Relaxed crystal structures

Ra2IrO5 (Pnma), relaxed in r2SCAN:
{"group": "Pnma", "cell": {"a": 7.478, "b": 5.78, "c": 11.849}, "sites": [["Ra", "4c", 0.0128, 0.25, 0.2127], ["Ra", "4c", 0.3384, 0.25, 0.9208], ["Ir", "4c", 0.3354, 0.25, 0.5641], ["O", "4a", 0, 0, 0], ["O", "4c", 0.2073, 0.25, 0.4192], ["O", "4c", 0.4808, 0.25, 0.6943], ["O", "8d", 0.1888, 0.0133, 0.6194]]}

Ca2IrO5 (Pnma), relaxed in r2SCAN:
{"group": "Pnma", "cell": {"a": 7.14, "b": 5.308, "c": 10.575}, "sites": [["Ca", "4c", -0.0001, 0.25, 0.2266], ["Ca", "4c", 0.3516, 0.25, 0.9216], ["Ir", "4c", 0.3164, 0.25, 0.5575], ["O", "4a", 0, 0, 0], ["O", "4c", 0.2196, 0.25, 0.3822], ["O", "4c", 0.4346, 0.25, 0.7151], ["O", "8d", 0.147, -0.0006, 0.6038]]}

Sr2IrO5 (Pnma), relaxed in r2SCAN:
{"group": "Pnma", "cell": {"a": 7.161, "b": 5.487, "c": 11.016}, "sites": [["Sr", "4c", 0.0199, 0.25, 0.2137], ["Sr", "4c", 0.3315, 0.25, 0.9184], ["Ir", "4c", 0.3205, 0.25, 0.5614], ["O", "4a", 0, 0, 0], ["O", "4c", 0.2139, 0.25, 0.3971], ["O", "4c", 0.4581, 0.25, 0.7069], ["O", "8d", 0.1623, 0.0014, 0.6127]]}

Ac2MnO5 (Pnma), relaxed in r2SCAN:
{"group": "Pnma", "cell": {"a": 7.093, "b": 5.478, "c": 11.14}, "sites": [["Mn", "4c", 0.1742, 0.25, 0.0637], ["Ac", "4c", 0.1627, 0.25, 0.4215], ["Ac", "4c", 0.4719, 0.25, 0.7024], ["O", "4a", 0, 0, 0], ["O", "4c", 0.0377, 0.25, 0.2024], ["O", "4c", 0.2892, 0.25, 0.8967], ["O", "8d", 0.1662, -0.0025, 0.6128]]}

Ac2GeO5 (Pnma), relaxed in r2SCAN:
{"group": "Pnma", "cell": {"a": 7.142, "b": 5.543, "c": 11.038}, "sites": [["Ge", "4c", 0.1792, 0.25, 0.0667], ["Ac", "4c", 0.1681, 0.25, 0.4215], ["Ac", "4c", 0.474, 0.25, 0.7062], ["O", "4a", 0, 0, 0], ["O", "4c", 0.0354, 0.25, 0.2031], ["O", "4c", 0.2833, 0.25, 0.9009], ["O", "8d", 0.1643, 0.001, 0.6129]]}
